Relaxed point defects in Zn4Se3S (P-43m)

Each is one defect in a periodic cell, named by the atoms that it adds and removes. Nearby atoms may have rearranged, and its site needn't be the most stable one. Unless it was free, the lattice is the bulk crystal's, which may come from another functional.

One interstitial Co atom (CoS6Se18Zn24, charge -3), loosely relaxed in r2SCAN:
49
Lattice="-5.5974 -5.5974 5.5974 -5.5974 5.5974 5.5974 -5.5974 0 -11.1948" pbc="T T T"
Zn -6.918 1.26 -7.071
Zn -9.776 -1.399 -6.898
Se -8.468 2.455 -5.695
S -5.514 0.043 -5.618
Se -8.256 -2.614 -5.511
Zn -9.836 -4.465 -4.483
Zn -6.927 -1.168 -4.205
Zn -9.87 1.228 -4.213
Se -11.139 -2.873 -2.875
Se -2.86 -0.022 -2.877
Se -5.615 -2.763 -2.782
Se -11.19 2.807 -2.842
Se -5.667 2.811 -2.832
Se -8.425 0.005 -2.678
Zn -12.667 1.325 -1.538
Zn -4.26 -1.357 -1.377
Zn -9.788 4.247 -1.382
Zn -6.974 -4.174 -1.252
Zn -10.002 -1.311 -1.292
Zn -6.969 1.383 -1.324
Zn -14.614 -0.659 -0.647
S -0.287 -0.067 -0.099
Se -8.412 -2.698 0.05
S -5.609 -0.008 0.013
Se -8.347 2.846 0.031
S -11.093 0.168 0.095
Co -13.195 0.624 0.601
Zn -9.833 -4.171 1.341
Zn -12.798 -1.531 1.26
Zn -6.957 -1.333 1.424
Zn -9.751 1.411 1.406
Zn -4.314 1.384 1.403
Zn -6.881 4.176 1.429
Se -2.849 -0.066 2.735
Se -5.585 -2.826 2.811
Se -8.365 0.019 2.877
Se -5.505 2.852 2.87
Se -13.941 0.094 2.97
Zn -7.072 -4.264 4.16
Zn -9.898 -1.347 4.209
Zn -6.869 1.406 4.211
Se -8.491 -2.849 5.52
Se -8.45 2.754 5.537
S -5.634 -0.077 5.578
S -11.217 -0.01 5.607
Zn -6.954 -1.504 6.872
Zn -9.854 1.331 6.91
Zn -7.04 4.174 6.909
Se -8.406 -0.094 8.134

One interstitial Co atom (CoS6Se18Zn24, charge -2, atomic moments summing to 0.9 μB), loosely relaxed in r2SCAN:
49
Lattice="-5.5974 -5.5974 5.5974 -5.5974 5.5974 5.5974 -5.5974 0 -11.1948" pbc="T T T"
Zn -6.969 1.263 -7.069
Se -8.484 2.514 -5.688
Se -8.363 -2.629 -5.612
S -5.577 -0.01 -5.646
Zn -9.812 -4.345 -4.414
Zn -9.912 1.243 -4.251
Zn -4.25 1.341 -4.278
Zn -6.967 -1.252 -4.237
Se -11.195 -2.862 -2.886
Se -2.836 -0.043 -2.878
Se -11.251 2.772 -2.861
Se -5.636 -2.787 -2.815
Se -8.443 -0.016 -2.753
Se -5.625 2.728 -2.804
Zn -12.708 1.308 -1.476
Zn -9.943 -1.394 -1.372
Zn -4.258 -1.365 -1.394
Zn -9.877 4.169 -1.409
Zn -6.972 -4.202 -1.288
Zn -7.001 1.33 -1.34
Zn -14.619 -0.617 -0.581
S -0.193 -0.017 -0.068
S -11.085 0.13 -0.052
Se -8.434 -2.762 0.022
S -5.629 -0.039 -0.01
Se -8.378 2.823 -0.01
Co -13.088 0.539 0.801
Zn -12.719 -1.647 1.342
Zn -6.988 -1.36 1.386
Zn -9.797 1.392 1.353
Zn -4.332 1.384 1.367
Zn -6.889 4.151 1.397
Se -2.853 -0.049 2.695
Se -5.617 -2.831 2.772
Se -8.418 0.002 2.809
Se -5.511 2.846 2.84
Se -14.01 0.054 2.968
Zn -6.916 1.411 4.136
Zn -7.046 -4.267 4.17
Zn -9.889 -1.362 4.203
Zn -4.264 -1.335 4.199
Se -8.483 -2.848 5.517
S -5.683 -0.053 5.541
Se -8.439 2.763 5.516
S -11.221 -0.019 5.582
Zn -7.004 -1.454 6.87
Zn -9.849 1.344 6.89
Zn -7.018 4.196 6.878
Se -8.441 -0.066 8.189

One interstitial Co atom (CoS6Se18Zn24, atomic moments summing to 1.1 μB), loosely relaxed in r2SCAN:
49
Lattice="-5.5974 -5.5974 5.5974 -5.5974 5.5974 5.5974 -5.5974 0 -11.1948" pbc="T T T"
Zn -6.992 1.279 -7.025
Se -8.423 -2.751 -5.615
S -5.625 -0.025 -5.621
Se -8.442 2.628 -5.626
Zn -9.903 1.252 -4.277
Zn -4.246 1.318 -4.26
Zn -9.935 -4.231 -4.236
Zn -6.966 -1.352 -4.221
Se -11.181 2.82 -2.891
Se -11.261 -2.799 -2.808
Se -8.432 -0.019 -2.801
Se -2.814 -0.042 -2.849
Se -5.586 2.731 -2.775
Zn -12.631 1.417 -1.614
Zn -9.854 -1.414 -1.402
Zn -4.252 -1.351 -1.381
Zn -6.987 1.32 -1.349
Zn -9.894 4.164 -1.334
Zn -14.764 -0.751 -0.758
Se -8.435 -2.81 -0.003
S -11.165 0.03 -0.033
S -5.623 -0.03 -0.006
S -0.063 0.029 -0.007
Se -8.385 2.796 -0.012
Co -13.089 0.633 0.674
Zn -7 -1.361 1.347
Zn -12.679 -1.635 1.441
Zn -9.809 1.373 1.36
Zn -4.333 1.384 1.39
Zn -6.895 4.141 1.415
Se -5.641 -2.835 2.742
Se -2.836 -0.054 2.74
Se -8.41 -0.003 2.791
Se -11.214 2.787 2.79
Se -14.039 -0.002 2.858
Se -5.489 2.867 2.866
Zn -6.919 1.418 4.124
Zn -7.009 -4.261 4.175
Zn -9.847 -1.356 4.222
Zn -4.321 -1.368 4.152
Zn -12.568 1.371 4.252
Se -8.454 -2.861 5.544
S -5.663 -0.051 5.54
Se -8.423 2.773 5.528
S -11.243 -0.034 5.562
Zn -7.013 -1.431 6.865
Zn -9.892 1.36 6.86
Zn -7.009 4.211 6.877
Se -8.434 -0.009 8.232

One interstitial Co atom (CoS6Se18Zn24, charge +2, atomic moments summing to 2.8 μB), relaxed in r2SCAN:
49
Lattice="-5.5974 -5.5974 5.5974 -5.5974 5.5974 5.5974 -5.5974 0 -11.1948" pbc="T T T"
Se -8.373 -0.02 -8.401
Zn -6.975 1.356 -6.978
S -5.543 0.037 -5.662
Se -8.405 -2.808 -5.556
Se -8.374 2.789 -5.595
Zn -9.944 -4.371 -4.362
Zn -6.873 -1.249 -4.357
Zn -9.852 1.359 -4.275
Zn -4.22 1.36 -4.237
Se -11.113 -2.803 -2.807
Co -8.367 -2.834 -2.79
Se -5.655 -2.796 -2.798
Se -13.96 -0.027 -2.788
Se -8.378 -0.028 -2.809
Se -2.793 -0.012 -2.84
Se -11.187 2.791 -2.816
Zn -4.215 -1.324 -1.355
Zn -12.548 1.358 -1.394
Zn -9.832 4.204 -1.382
Zn -9.914 -1.234 -1.282
Zn -6.909 1.356 -1.338
Se -8.358 -2.801 -0.078
S -11.235 0.038 0.044
S -5.566 0 -0.001
Se -8.39 2.791 -0.022
Zn -12.541 -1.394 1.369
Zn -6.904 -1.33 1.362
Zn -9.805 1.364 1.355
Zn -4.211 1.359 1.369
Zn -6.945 4.186 1.378
Se -11.176 -2.811 2.792
Se -5.589 -2.816 2.788
Se -13.977 0.033 2.797
Se -8.4 -0.016 2.776
Se -5.586 2.763 2.793
Zn -6.974 -4.244 4.204
Zn -9.771 -1.415 4.229
Zn -4.266 -1.333 4.208
Zn -6.965 1.353 4.211
Zn -4.219 4.186 4.199
Zn -12.406 1.205 4.349
S -5.643 5.514 5.528
Se -8.35 -2.827 5.615
S -5.592 0.002 5.578
Se -8.419 2.771 5.56
S -11.106 -0.085 5.655
Zn -6.936 -1.338 6.923
Zn -6.993 4.187 6.941
Zn -9.784 1.358 6.991
